Relaxed structures: La2RhAl4Ge2

Films of La2RhAl4Ge2 with (100) faces were cut to different thicknesses. Each has the bulk's composition, and bare surfaces. Indices refer to the conventional cell of the ordered crystal (I4/mmm). The in-plane lattice was held at the bulk's, and all atoms relaxed.

The (100) surface of La2RhAl4Ge2 (I4/mmm), 4.3 Å film, relaxed in r2SCAN:
18
Lattice="20.2922 0 0 0 4.3048 0 0 0 15.1349" pbc="T T F"
Rh 10.146 2.152 6.077
Al 8.784 0 6.16
Al 11.508 0 6.16
La 6.294 2.152 6.305
La 13.998 2.152 6.305
Al 1.293 0 6.935
Al 18.999 0 6.935
Ge 3.042 2.152 6.913
Ge 17.25 2.152 6.913
Ge 7.104 0 8.222
Ge 13.188 0 8.222
Al 8.853 2.152 8.2
Al 11.439 2.152 8.2
La 3.852 0 8.83
La 16.44 0 8.83
Al 1.362 2.152 8.975
Al 18.93 2.152 8.975
Rh 0 0 9.058

The (100) surface of La2RhAl4Ge2 (I4/mmm), 4.3 Å film, relaxed in PBEsol:
18
Lattice="20.1275 0 0 0 4.2698 0 0 0 15.1349" pbc="T T F"
Rh 10.064 2.135 6.102
Al 8.701 0 6.168
Al 11.427 0 6.168
La 6.229 2.135 6.335
La 13.898 2.135 6.335
Al 1.298 0 6.919
Al 18.829 0 6.919
Ge 3.042 2.135 6.9
Ge 17.086 2.135 6.9
Ge 7.022 0 8.235
Ge 13.106 0 8.235
Al 8.765 2.135 8.216
Al 11.362 2.135 8.216
La 3.835 0 8.8
La 16.293 0 8.8
Rh 0 0 9.032
Al 1.363 2.135 8.967
Al 18.764 2.135 8.967

The (100) surface of La2RhAl4Ge2 (I4/mmm), 6.4 Å film, relaxed in r2SCAN:
27
Lattice="20.2922 0 0 0 4.3048 0 0 0 17.2698" pbc="T T F"
Al 1.357 0 6.487
Al 18.935 0 6.487
Ge 2.921 2.152 6.498
La 6.445 2.152 6.483
La 13.847 2.152 6.483
Ge 17.371 2.152 6.498
Al 8.815 0 6.551
Al 11.477 0 6.551
Rh 10.146 2.152 6.636
Rh 0 0 8.635
La 3.737 0 8.635
Ge 6.866 0 8.635
Ge 13.427 0 8.635
La 16.555 0 8.635
Al 1.36 2.152 8.635
Al 8.806 2.152 8.635
Al 11.486 2.152 8.635
Al 18.932 2.152 8.635
Rh 10.146 2.152 10.634
Al 8.815 0 10.719
Al 11.477 0 10.719
Al 1.357 0 10.783
Al 18.935 0 10.783
Ge 2.921 2.152 10.772
La 6.445 2.152 10.787
La 13.847 2.152 10.787
Ge 17.371 2.152 10.772

The (100) surface of La2RhAl4Ge2 (I4/mmm), 6.4 Å film, relaxed in PBEsol:
27
Lattice="20.1275 0 0 0 4.2698 0 0 0 17.2698" pbc="T T F"
Al 1.368 0 6.506
Al 18.76 0 6.506
Ge 2.942 2.135 6.51
La 6.344 2.135 6.529
La 13.783 2.135 6.529
Ge 17.186 2.135 6.51
Al 8.726 0 6.577
Al 11.402 0 6.577
Rh 10.064 2.135 6.627
Rh 0 0 8.635
La 3.738 0 8.635
Ge 6.809 0 8.635
Ge 13.318 0 8.635
La 16.389 0 8.635
Al 1.365 2.135 8.635
Al 8.718 2.135 8.635
Al 11.409 2.135 8.635
Al 18.762 2.135 8.635
Rh 10.064 2.135 10.643
Al 8.726 0 10.693
Al 11.402 0 10.693
La 6.344 2.135 10.741
La 13.783 2.135 10.741
Al 1.368 0 10.763
Al 18.76 0 10.763
Ge 2.942 2.135 10.76
Ge 17.186 2.135 10.76

The (100) surface of La2RhAl4Ge2 (I4/mmm), 8.5 Å film, relaxed in r2SCAN:
36
Lattice="20.2922 0 0 0 4.3048 0 0 0 19.4047" pbc="T T F"
Al 8.796 0 6.408
Al 11.496 0 6.408
La 6.446 2.152 6.361
La 13.846 2.152 6.361
Rh 10.146 2.152 6.538
Al 1.375 0 6.615
Al 18.918 0 6.615
Ge 2.908 2.152 6.553
Ge 17.385 2.152 6.553
Ge 6.957 0 8.528
Ge 13.335 0 8.528
Al 8.799 2.152 8.524
Al 11.493 2.152 8.524
La 3.74 0 8.667
La 16.552 0 8.667
Al 1.351 2.152 8.747
Al 18.941 2.152 8.747
Rh 0 0 8.765
Rh 10.146 2.152 10.64
Al 8.795 0 10.658
Al 11.497 0 10.658
La 6.406 2.152 10.738
La 13.886 2.152 10.738
Al 1.347 0 10.881
Al 18.945 0 10.881
Ge 3.189 2.152 10.877
Ge 17.104 2.152 10.877
Al 8.772 2.152 12.79
Al 11.521 2.152 12.79
Rh 0 0 12.866
Ge 7.238 0 12.852
Ge 13.054 0 12.852
La 3.7 0 13.044
La 16.592 0 13.044
Al 1.35 2.152 12.997
Al 18.942 2.152 12.997

The (100) surface of La2RhAl4Ge2 (I4/mmm), 8.5 Å film, relaxed in PBEsol:
36
Lattice="20.1275 0 0 0 4.2698 0 0 0 19.4047" pbc="T T F"
Al 8.712 0 6.448
Al 11.416 0 6.448
La 6.35 2.135 6.43
La 13.778 2.135 6.43
Al 1.394 0 6.625
Al 18.734 0 6.625
Ge 2.94 2.135 6.561
Rh 10.064 2.135 6.552
Ge 17.187 2.135 6.561
Al 8.714 2.135 8.549
Al 11.413 2.135 8.549
Ge 6.887 0 8.552
Ge 13.24 0 8.552
Rh 0 0 8.741
La 3.737 0 8.681
La 16.39 0 8.681
Al 1.361 2.135 8.733
Al 18.766 2.135 8.733
Al 8.702 0 10.671
Al 11.425 0 10.671
La 6.327 2.135 10.724
Rh 10.064 2.135 10.664
La 13.801 2.135 10.724
Al 1.35 0 10.856
Al 18.778 0 10.856
Ge 3.177 2.135 10.852
Ge 16.951 2.135 10.852
Ge 7.124 0 12.844
Ge 13.004 0 12.844
Al 8.67 2.135 12.78
Al 11.458 2.135 12.78
Rh 0 0 12.853
La 3.714 0 12.974
La 16.413 0 12.974
Al 1.352 2.135 12.956
Al 18.775 2.135 12.956
